Relaxed structures from a DFT study of one W atom on free-standing monolayer 1H-MoS2 with Nb in place of one Mo

They can include metastable forms and reference structures, such as a clean host or a free molecule. Learned potentials proposed many of the starting structures, and made any amorphous part.

A slab (Mo26NbS54W, net moment 3 μB), relaxed in r2SCAN+rVV10:
82
Lattice="14.2758 8.2421 0 -14.2758 8.2421 0 0 0 17" pbc="T T F"
S 0.004 2.191 6.688
S -12.463 7.195 6.737
S -1.896 15.384 6.688
S 3.166 1.844 6.933
S -7.921 4.573 6.887
S -4.755 4.564 6.892
S -1.602 4.643 6.897
S 1.61 4.642 6.904
S 4.754 4.581 6.887
S 7.904 4.564 6.881
S -9.49 7.327 6.907
S -6.342 7.312 6.882
S -3.179 7.341 6.883
S 6.328 7.323 6.883
S 9.453 7.307 6.897
S -0.001 7.356 6.881
S 3.172 7.356 6.878
S -7.943 10.069 6.888
S -4.785 10.059 6.878
S -1.591 10.076 6.887
S 1.584 10.085 6.887
S 4.772 10.078 6.882
S 7.945 10.077 6.892
S -3.216 12.768 6.904
S -0.015 12.819 6.933
S 3.185 12.796 6.907
S -3.139 1.812 6.965
W -0.067 0.038 7.375
Mo -6.338 5.486 8.446
Mo -3.187 5.523 8.447
Mo 3.188 5.541 8.444
Mo 6.331 5.491 8.443
Mo -7.91 8.236 8.446
Mo -4.769 8.238 8.439
Mo 7.898 8.24 8.447
Mo -1.59 8.255 8.443
Mo 1.585 8.262 8.443
Mo 4.756 8.253 8.439
Mo -6.363 10.98 8.443
Mo -3.205 10.952 8.444
Mo 3.187 10.974 8.446
Mo 6.356 10.987 8.446
Mo -4.753 2.744 8.462
Mo -1.546 2.85 8.48
Mo 1.601 2.827 8.478
Mo 4.761 2.754 8.454
Mo -9.495 5.481 8.453
Mo 9.467 5.467 8.451
Mo -0.002 5.551 8.451
Mo -11.065 8.239 8.478
Mo 11.035 8.155 8.48
Mo -0.005 10.983 8.454
Mo -1.649 13.683 8.478
Mo 1.607 13.705 8.478
Nb -0.077 0.044 9.745
S -3.145 1.815 9.988
S 3.18 1.853 10.006
S -7.915 4.569 10.008
S -4.757 4.577 10.011
S 4.756 4.591 10.006
S 7.896 4.559 10.009
S -1.612 4.675 10.015
S 1.622 4.674 10.005
S -9.46 7.321 10.007
S -6.335 7.315 10.003
S -3.182 7.348 10.001
S 6.321 7.323 10.001
S 9.421 7.299 10.015
S -0.001 7.365 10.009
S 3.175 7.36 10.003
S -7.933 10.069 10.008
S -4.787 10.054 10.003
S -1.598 10.069 10.006
S 1.589 10.077 10.007
S 4.773 10.07 10.003
S 7.933 10.072 10.011
S -3.237 12.741 10.005
S -0.015 12.803 10.006
S 3.205 12.774 10.007
S 0.013 2.296 10.312
S -12.385 7.15 10.261
S -1.982 15.324 10.311

A slab (Mo26NbS54W, net moment 3 μB), relaxed in r2SCAN+rVV10:
82
Lattice="14.2758 8.2421 0 -14.2758 8.2421 0 0 0 17" pbc="T T F"
S -0.001 2.185 6.738
S -12.279 7.108 6.689
S 12.277 7.109 6.69
S -7.898 4.562 6.992
S -4.755 4.583 6.992
S -1.611 4.634 6.993
S 1.609 4.634 6.993
S 4.753 4.583 6.992
S 7.896 4.562 6.992
S -9.416 7.313 6.995
S -6.314 7.316 6.997
S -3.169 7.344 6.997
S -0.001 7.348 6.991
S 3.167 7.344 6.997
S 6.312 7.315 6.998
S 9.414 7.313 6.995
S -11.081 10.073 6.994
S -7.922 10.069 6.994
S -4.774 10.058 7
S -1.587 10.08 6.99
S 1.585 10.08 6.99
S 4.772 10.058 7
S 7.92 10.069 6.994
S 11.079 10.073 6.994
S -3.245 12.754 6.985
S 3.243 12.754 6.985
S -0.001 12.858 7.013
Nb -0.001 16.397 7.255
Mo 4.765 2.75 8.546
Mo -1.603 2.784 8.521
Mo 1.601 2.784 8.521
Mo -9.469 5.468 8.55
Mo -0.001 5.524 8.547
Mo 9.467 5.468 8.55
Mo -11.026 8.218 8.522
Mo 11.024 8.218 8.522
Mo -0.001 11 8.539
Mo 9.509 10.992 8.546
Mo -1.698 13.724 8.521
Mo 1.696 13.724 8.521
Mo -6.328 5.487 8.558
Mo -3.179 5.519 8.554
Mo 3.177 5.519 8.554
Mo 6.326 5.487 8.558
Mo -7.883 8.236 8.557
Mo -4.751 8.238 8.561
Mo 4.749 8.238 8.561
Mo 7.881 8.236 8.557
Mo -1.583 8.256 8.554
Mo 1.581 8.256 8.554
Mo -6.356 10.983 8.558
Mo -3.192 10.966 8.554
Mo 3.19 10.966 8.554
Mo 6.354 10.983 8.558
W -0.001 16.41 9.625
S -0.001 12.864 10.035
S -7.905 4.566 10.12
S -4.75 4.574 10.113
S -1.601 4.605 10.093
S 1.599 4.605 10.093
S 4.747 4.574 10.113
S 7.903 4.566 10.12
S -9.45 7.319 10.097
S -6.319 7.314 10.123
S -3.162 7.339 10.118
S -0.001 7.341 10.113
S 3.16 7.339 10.118
S 6.317 7.314 10.123
S 9.448 7.319 10.097
S -11.097 10.065 10.067
S -7.933 10.072 10.114
S -4.77 10.064 10.118
S -1.577 10.088 10.108
S 1.575 10.088 10.108
S 4.768 10.064 10.118
S 7.931 10.072 10.114
S 11.094 10.066 10.067
S -3.222 12.779 10.104
S 3.22 12.779 10.104
S -0.001 2.096 10.262
S -12.375 7.155 10.311
S 12.373 7.155 10.311

A slab (Mo26NbS54W, net moment 3 μB), relaxed in r2SCAN+rVV10:
82
Lattice="14.2758 8.2421 0 -14.2758 8.2421 0 0 0 17" pbc="T T F"
S 0.008 1.943 5.88
S -3.234 12.788 5.925
S -1.609 15.516 5.902
S 1.669 15.518 5.941
S -7.92 4.571 6.02
S -4.752 4.56 6.005
S -1.589 4.604 5.973
S 1.613 4.614 5.974
S 4.775 4.58 5.998
S 7.927 4.578 5.993
S -9.506 7.329 6.017
S -6.34 7.31 6.007
S -3.169 7.325 5.99
S 0.018 7.336 5.988
S 3.196 7.339 6.004
S 6.369 7.33 6.011
S 9.558 7.34 6.008
S 11.109 10.025 5.996
S -11.079 10.063 5.989
S -7.922 10.061 6
S -4.768 10.053 5.983
S -1.566 10.065 5.982
S 1.593 10.07 6.011
S 4.777 10.072 6.019
S 7.946 10.064 6.015
S 0.054 12.784 5.967
S 3.198 12.806 6.014
Nb 0.019 0.045 7.396
Mo -1.584 13.664 7.446
Mo -1.583 2.76 7.512
Mo 1.608 2.775 7.511
Mo -3.163 5.496 7.546
Mo 0.011 5.502 7.534
Mo -1.577 8.238 7.544
Mo -6.338 10.984 7.549
Mo -3.173 10.974 7.519
Mo -4.748 13.732 7.536
Mo -9.508 5.492 7.576
Mo -6.329 5.483 7.569
Mo 3.188 5.504 7.551
Mo 6.357 5.493 7.559
Mo -7.917 8.237 7.568
Mo -4.752 8.235 7.553
Mo 1.6 8.239 7.56
Mo 4.78 8.24 7.57
Mo 7.961 8.236 7.568
Mo 11.188 8.201 7.557
Mo -11.1 8.251 7.559
Mo -9.504 10.987 7.553
Mo -0.006 10.983 7.556
Mo 3.184 10.984 7.574
Mo 6.363 10.983 7.577
Mo 9.541 10.967 7.561
Mo 1.607 13.714 7.557
S -3.111 1.795 9.093
S 0.001 1.859 9.053
S 3.168 1.853 9.095
S -7.914 4.576 9.13
S -4.73 4.563 9.114
S -1.575 4.575 9.087
S 1.594 4.582 9.091
S 4.768 4.577 9.11
S -9.513 7.336 9.122
S -6.326 7.32 9.121
S -3.161 7.322 9.104
S 0.005 7.319 9.104
S 3.187 7.322 9.118
S 6.372 7.318 9.124
S 9.583 7.31 9.103
S -7.919 10.076 9.115
S -4.745 10.074 9.1
S -1.599 10.063 9.096
S 1.585 10.065 9.117
S 4.774 10.067 9.131
S 7.961 10.063 9.128
S -6.328 12.819 9.104
S -3.16 12.819 9.059
S 3.186 12.811 9.128
S 0.022 12.84 9.181
S 1.558 15.53 9.196
W -0.814 15.099 9.475
S 12.282 7.527 11.12

A slab (Mo26NbS54W, net moment 3 μB), relaxed in r2SCAN+rVV10:
82
Lattice="14.2758 8.2421 0 -14.2758 8.2421 0 0 0 17" pbc="T T F"
S 12.665 7.59 6.814
S -4.997 9.974 6.843
S 1.867 9.968 6.796
S -3.171 1.948 6.941
S 3.155 1.875 6.941
S 0.021 1.99 6.914
S -7.921 4.586 6.933
S -4.759 4.628 6.936
S 1.613 4.647 6.935
S 4.782 4.59 6.935
S -1.578 4.661 6.944
S -9.52 7.34 6.938
S -6.402 7.296 6.934
S 3.259 7.301 6.928
S 6.389 7.337 6.939
S -12.636 7.377 6.926
S 0.024 7.369 6.948
S 9.524 7.375 6.949
S -8.009 10.075 6.938
S 4.881 10.072 6.923
S 7.98 10.105 6.934
S 3.205 12.844 6.946
S 7.933 4.599 6.954
S -3.195 7.354 6.954
S -1.672 10.073 6.958
S -3.167 12.855 6.982
S -0.006 12.939 6.969
Nb 0.04 0.145 8.504
Mo -4.748 2.819 8.501
Mo 1.603 2.842 8.501
Mo 4.728 2.77 8.501
Mo -1.581 2.851 8.503
Mo -9.497 5.505 8.497
Mo -6.362 5.496 8.5
Mo -3.183 5.542 8.502
Mo 3.22 5.509 8.497
Mo 6.358 5.507 8.501
Mo 0.028 5.557 8.5
Mo 9.489 5.557 8.511
Mo -7.961 8.243 8.501
Mo -4.856 8.212 8.506
Mo -1.586 8.231 8.507
Mo 1.697 8.216 8.489
Mo 4.824 8.249 8.494
Mo -11.083 8.287 8.5
Mo 7.957 8.28 8.501
Mo 11.084 8.379 8.506
Mo -3.621 10.745 8.517
Mo 0.553 10.765 8.472
Mo -6.445 10.974 8.505
Mo 3.322 10.972 8.488
Mo 6.41 11.004 8.496
Mo -1.531 11.881 8.522
Mo 1.645 13.81 8.502
W -1.576 14.28 8.515
S 3.207 12.835 10.046
S 3.155 1.875 10.06
S -3.172 1.952 10.065
S 0.023 1.993 10.091
S -7.924 4.583 10.063
S -4.761 4.628 10.066
S 1.615 4.65 10.063
S 4.779 4.592 10.064
S 7.924 4.6 10.058
S -1.576 4.662 10.06
S -9.521 7.336 10.061
S -6.406 7.292 10.071
S -3.196 7.349 10.056
S 3.255 7.308 10.059
S 6.383 7.34 10.059
S -12.632 7.377 10.079
S 0.033 7.372 10.051
S 9.519 7.382 10.064
S -8.015 10.074 10.067
S -1.711 10.066 10.071
S 4.874 10.073 10.062
S 7.975 10.107 10.065
S -3.176 12.861 10.054
S -0.007 12.955 10.052
S 12.664 7.599 10.204
S -5.009 9.971 10.176
S 1.852 9.978 10.162

A slab (Mo26NbS54W, net moment 5 μB), relaxed in r2SCAN+rVV10:
82
Lattice="14.2758 8.2421 0 -14.2758 8.2421 0 0 0 17" pbc="T T F"
S 12.271 7.514 5.879
W -0.819 15.101 7.527
S 0.015 12.841 7.817
S 1.553 15.53 7.808
S -0.006 1.855 7.947
S 3.162 1.851 7.906
S -7.92 4.574 7.87
S -4.737 4.561 7.886
S -1.582 4.573 7.913
S 1.587 4.579 7.908
S 4.762 4.575 7.891
S -9.519 7.334 7.88
S -6.333 7.318 7.881
S -3.167 7.32 7.896
S -0.001 7.316 7.895
S 3.18 7.32 7.881
S 6.366 7.316 7.876
S 9.577 7.309 7.897
S 11.159 10.035 7.907
S -7.925 10.074 7.887
S -4.752 10.072 7.901
S -1.606 10.061 7.904
S 1.578 10.063 7.883
S 4.767 10.065 7.869
S 7.954 10.061 7.872
S -6.334 12.816 7.896
S -3.166 12.816 7.941
S 3.18 12.81 7.872
Mo -6.336 5.482 9.432
Mo 3.181 5.502 9.449
Mo 6.351 5.491 9.441
Mo -11.106 8.249 9.443
Mo -7.923 8.235 9.433
Mo -4.758 8.233 9.448
Mo 1.593 8.237 9.439
Mo 4.773 8.238 9.429
Mo 7.954 8.234 9.432
Mo 11.182 8.2 9.443
Mo -9.511 10.986 9.448
Mo -0.013 10.982 9.443
Mo 3.177 10.982 9.426
Mo 6.356 10.981 9.424
Mo 9.535 10.965 9.44
Mo 1.6 13.711 9.443
Mo 4.761 13.733 9.425
Mo -1.589 2.757 9.489
Mo 1.601 2.772 9.489
Mo -3.17 5.494 9.454
Mo 0.005 5.5 9.465
Mo -1.583 8.236 9.456
Mo -6.344 10.982 9.452
Mo -3.18 10.972 9.482
Mo -4.755 13.731 9.464
Nb 0.013 0.043 9.607
Mo -1.59 13.662 9.553
S -4.758 4.558 10.996
S -1.595 4.602 11.027
S 1.606 4.612 11.025
S 4.768 4.579 11.002
S 7.921 4.576 11.007
S -9.512 7.327 10.985
S -6.346 7.308 10.994
S -3.174 7.323 11.011
S 0.012 7.334 11.011
S 3.19 7.337 10.996
S 6.362 7.328 10.989
S 9.552 7.338 10.992
S 11.102 10.023 11.005
S -11.085 10.062 11.013
S -7.928 10.059 11.001
S -4.775 10.051 11.018
S -1.572 10.063 11.018
S 1.586 10.068 10.989
S 4.77 10.07 10.981
S 7.939 10.062 10.985
S 0.048 12.781 11.032
S 3.191 12.804 10.987
S 6.349 12.811 10.981
S 0.002 1.942 11.121
S -3.24 12.787 11.075
S -1.616 15.513 11.098
S 1.662 15.515 11.06

A slab (Mo26NbS54W, net moment 3 μB), relaxed in r2SCAN+rVV10:
82
Lattice="14.2758 8.2421 0 -14.2758 8.2421 0 0 0 17" pbc="T T F"
S 12.675 7.644 6.723
S -3.501 12.658 6.764
S 0.334 12.684 6.75
S 3.179 1.849 6.945
S 0.029 1.943 6.932
S -7.887 4.581 6.94
S -4.739 4.612 6.941
S -1.578 4.629 6.939
S 1.594 4.625 6.941
S 4.735 4.586 6.94
S 7.843 4.578 6.948
S -9.488 7.338 6.94
S -6.345 7.324 6.939
S 3.193 7.339 6.94
S 6.344 7.339 6.943
S -3.16 7.35 6.944
S 0.01 7.354 6.944
S -4.81 10.027 6.947
S -7.95 10.073 6.94
S 4.798 10.074 6.939
S 7.946 10.088 6.943
S 3.285 12.814 6.947
S -3.183 1.9 6.958
S -12.627 7.325 6.957
S 9.502 7.343 6.971
S 1.643 10.047 6.954
S -1.579 10.1 6.978
W -1.593 13.711 7.387
Nb 0.013 0.083 8.509
Mo -4.758 2.792 8.503
Mo -1.582 2.819 8.504
Mo 1.614 2.806 8.502
Mo 4.752 2.758 8.503
Mo -9.45 5.505 8.503
Mo -6.323 5.506 8.502
Mo -3.158 5.53 8.503
Mo 0.006 5.532 8.503
Mo 3.175 5.52 8.502
Mo 6.3 5.504 8.502
Mo 9.426 5.482 8.504
Mo -7.921 8.247 8.503
Mo -4.772 8.227 8.503
Mo 1.616 8.239 8.504
Mo -11.061 8.261 8.505
Mo -1.576 8.265 8.505
Mo 4.775 8.254 8.503
Mo 7.925 8.258 8.504
Mo 11.097 8.308 8.508
Mo -6.387 10.979 8.503
Mo -3.248 10.96 8.505
Mo 0.076 10.991 8.508
Mo 3.236 10.981 8.505
Mo 6.371 10.996 8.503
Mo 1.709 13.706 8.508
Mo -1.594 13.71 9.625
S 9.503 7.341 10.04
S -1.58 10.102 10.034
S -3.185 1.903 10.051
S 0.032 1.947 10.076
S 3.179 1.85 10.061
S -7.886 4.582 10.065
S -4.74 4.612 10.064
S -1.578 4.63 10.068
S 1.595 4.625 10.064
S 4.735 4.587 10.065
S 7.841 4.579 10.058
S -12.626 7.326 10.057
S -9.486 7.338 10.066
S -6.344 7.324 10.066
S -3.161 7.35 10.063
S 3.193 7.338 10.066
S 6.343 7.338 10.063
S 0.01 7.353 10.063
S -4.81 10.026 10.06
S 1.643 10.044 10.057
S -7.95 10.073 10.066
S 4.799 10.073 10.069
S 7.946 10.089 10.063
S 3.289 12.815 10.063
S -3.512 12.654 10.226
S 0.346 12.682 10.248
S 12.679 7.657 10.277

A slab (Mo26NbS54W, net moment 3 μB), relaxed in r2SCAN+rVV10:
82
Lattice="14.2758 8.2421 0 -14.2758 8.2421 0 0 0 17" pbc="T T F"
S -0.004 2.095 6.739
S -12.377 7.156 6.689
S 12.368 7.155 6.689
S -7.908 4.567 6.88
S -4.753 4.575 6.888
S -1.605 4.604 6.908
S 1.596 4.605 6.908
S 4.744 4.575 6.888
S 7.9 4.567 6.88
S -9.453 7.319 6.904
S -6.323 7.315 6.878
S -3.165 7.339 6.883
S -0.004 7.341 6.888
S 3.156 7.339 6.883
S 6.314 7.315 6.878
S 9.444 7.319 6.904
S -11.099 10.066 6.934
S -7.936 10.072 6.887
S -4.773 10.064 6.882
S -1.58 10.088 6.892
S 1.571 10.088 6.892
S 4.765 10.064 6.882
S 7.927 10.072 6.887
S 11.091 10.066 6.934
S -3.226 12.779 6.896
S 3.217 12.779 6.896
S -0.004 12.865 6.965
W -0.005 16.408 7.374
Mo -6.332 5.487 8.443
Mo -3.182 5.519 8.447
Mo 3.173 5.519 8.447
Mo 6.323 5.487 8.443
Mo -7.886 8.236 8.444
Mo -4.754 8.238 8.439
Mo 4.745 8.238 8.439
Mo 7.877 8.236 8.443
Mo -1.586 8.256 8.446
Mo 1.577 8.256 8.446
Mo -6.359 10.983 8.442
Mo -3.195 10.966 8.446
Mo 3.186 10.966 8.446
Mo 6.35 10.984 8.442
Mo -1.607 2.784 8.479
Mo 1.598 2.784 8.479
Mo 4.762 2.75 8.455
Mo -9.472 5.469 8.451
Mo -0.004 5.524 8.454
Mo 9.463 5.468 8.451
Mo -11.029 8.219 8.479
Mo 11.02 8.218 8.479
Mo -0.004 11.001 8.461
Mo 9.505 10.992 8.455
Mo -1.702 13.725 8.479
Mo 1.693 13.725 8.479
Nb -0.005 16.395 9.745
S -7.901 4.562 10.009
S -4.758 4.584 10.008
S -1.615 4.633 10.008
S 1.606 4.633 10.008
S 4.75 4.584 10.008
S 7.892 4.562 10.009
S -9.419 7.313 10.005
S -6.318 7.316 10.003
S -3.172 7.344 10.004
S -0.004 7.349 10.009
S 3.163 7.344 10.004
S 6.309 7.316 10.003
S 9.41 7.313 10.005
S -11.084 10.073 10.007
S -7.925 10.07 10.006
S -4.777 10.058 10
S -1.59 10.08 10.01
S 1.582 10.08 10.01
S 4.768 10.058 10
S 7.917 10.07 10.006
S 11.076 10.073 10.007
S -3.249 12.754 10.015
S 3.24 12.755 10.015
S -0.005 12.859 9.987
S -0.004 2.183 10.262
S -12.283 7.109 10.311
S 12.273 7.109 10.311

A slab (Mo26NbS54W, net moment 3 μB), relaxed in r2SCAN+rVV10:
82
Lattice="14.2758 8.2421 0 -14.2758 8.2421 0 0 0 17" pbc="T T F"
S 0.014 2.293 6.69
S -1.983 15.319 6.691
S 1.89 15.389 6.735
S 3.179 1.85 6.994
S -4.758 4.574 6.99
S 4.756 4.587 6.994
S -1.612 4.672 6.985
S 1.622 4.672 6.994
S -9.462 7.318 6.993
S -6.336 7.312 6.996
S -3.183 7.345 6.999
S 6.32 7.32 6.999
S 9.42 7.296 6.985
S -0.002 7.362 6.991
S 3.175 7.357 6.997
S -4.788 10.05 6.997
S -7.933 10.065 6.992
S -1.599 10.065 6.994
S 1.589 10.073 6.992
S 4.772 10.067 6.996
S 7.932 10.069 6.989
S 11.13 10.054 7.012
S -3.239 12.737 6.994
S -6.38 12.798 6.991
S -0.016 12.8 6.993
S 3.203 12.771 6.993
S 6.36 12.808 6.991
Nb 14.198 8.283 7.256
Mo -1.547 2.847 8.521
Mo 1.601 2.826 8.522
Mo 4.761 2.75 8.545
Mo -0.002 5.549 8.549
Mo -11.069 8.235 8.521
Mo 11.033 8.152 8.521
Mo -0.005 10.98 8.545
Mo 9.522 10.982 8.539
Mo -4.81 13.705 8.549
Mo -1.65 13.678 8.522
Mo 1.606 13.704 8.521
Mo 4.78 13.72 8.546
Mo -6.339 5.482 8.553
Mo -3.188 5.521 8.554
Mo 3.187 5.538 8.557
Mo 6.33 5.488 8.557
Mo -7.912 8.233 8.553
Mo -4.771 8.235 8.561
Mo 4.755 8.25 8.561
Mo 7.897 8.236 8.554
Mo -1.591 8.252 8.557
Mo 1.584 8.259 8.557
Mo -3.206 10.948 8.556
Mo -6.364 10.976 8.557
Mo 3.186 10.971 8.553
Mo 6.355 10.985 8.553
W 14.209 8.276 9.626
S 11.136 10.051 10.036
S 3.165 1.841 10.066
S -4.756 4.561 10.108
S -1.602 4.64 10.104
S 1.61 4.64 10.097
S 4.753 4.577 10.113
S -9.492 7.324 10.092
S -6.344 7.308 10.117
S -3.18 7.338 10.118
S 6.327 7.32 10.118
S 9.452 7.303 10.104
S -0.002 7.354 10.12
S 3.171 7.353 10.122
S -7.944 10.065 10.112
S -4.786 10.055 10.122
S -1.591 10.073 10.113
S 1.583 10.082 10.112
S 4.771 10.075 10.117
S 7.944 10.074 10.108
S -6.373 12.802 10.12
S -3.217 12.763 10.096
S -0.015 12.816 10.066
S 3.184 12.794 10.092
S 6.353 12.812 10.112
S 0.006 2.188 10.31
S -1.896 15.378 10.309
S 1.813 15.434 10.265

A slab (Mo26NbS54W, net moment 3 μB), relaxed in r2SCAN+rVV10:
82
Lattice="14.2758 8.2421 0 -14.2758 8.2421 0 0 0 17" pbc="T T F"
S -3.179 2.135 6.833
S 7.683 4.447 6.834
S 0.273 12.667 6.817
S 3.132 1.812 6.949
S -0.012 1.911 6.931
S 4.668 4.547 6.936
S -7.887 4.583 6.935
S 1.564 4.603 6.934
S -4.766 4.689 6.935
S -1.57 4.7 6.933
S -9.514 7.3 6.936
S 3.196 7.308 6.934
S 6.337 7.313 6.948
S -6.354 7.354 6.935
S -3.168 7.383 6.941
S 0.023 7.364 6.937
S 12.634 7.424 6.926
S -8.008 10.015 6.935
S 1.68 10.01 6.933
S -1.56 10.079 6.949
S 4.808 10.055 6.94
S 7.945 10.096 6.949
S 3.287 12.781 6.933
S 1.632 15.53 6.928
S 9.507 7.338 6.96
S -4.786 10.074 6.951
S -3.254 12.796 6.956
Nb 0.051 0.038 8.501
Mo 4.705 2.719 8.501
Mo 1.569 2.788 8.501
Mo -4.767 2.882 8.501
Mo -1.598 2.901 8.501
Mo 6.237 5.446 8.501
Mo -9.455 5.477 8.501
Mo -6.341 5.547 8.501
Mo 3.137 5.492 8.501
Mo -3.166 5.577 8.501
Mo 0.012 5.557 8.501
Mo -11.088 8.212 8.501
Mo -7.956 8.216 8.501
Mo 1.637 8.219 8.501
Mo 4.772 8.223 8.501
Mo -4.776 8.263 8.501
Mo -1.564 8.27 8.501
Mo 7.898 8.265 8.502
Mo 11.103 8.796 8.501
Mo -6.451 10.931 8.502
Mo -3.173 10.947 8.502
Mo 0.119 10.906 8.5
Mo 3.245 10.957 8.5
Mo 6.378 11 8.501
Mo -1.056 13.419 8.5
Mo -5.218 13.468 8.502
Mo 1.72 13.664 8.5
W -3.119 14.634 8.502
S 9.507 7.338 10.044
S -3.255 12.796 10.047
S 3.132 1.812 10.053
S -0.012 1.912 10.071
S 4.668 4.547 10.066
S -7.887 4.583 10.066
S 1.564 4.604 10.067
S -4.766 4.689 10.067
S -1.57 4.7 10.069
S -9.514 7.299 10.066
S 3.195 7.308 10.067
S 6.336 7.313 10.054
S -6.355 7.354 10.067
S -3.168 7.383 10.061
S 0.023 7.364 10.065
S 12.633 7.425 10.078
S -8.008 10.015 10.067
S 1.68 10.01 10.068
S -4.786 10.073 10.052
S -1.559 10.079 10.053
S 4.808 10.055 10.062
S 7.945 10.097 10.053
S 3.287 12.781 10.068
S 1.632 15.53 10.074
S -3.179 2.135 10.17
S 7.683 4.447 10.17
S 0.272 12.667 10.183
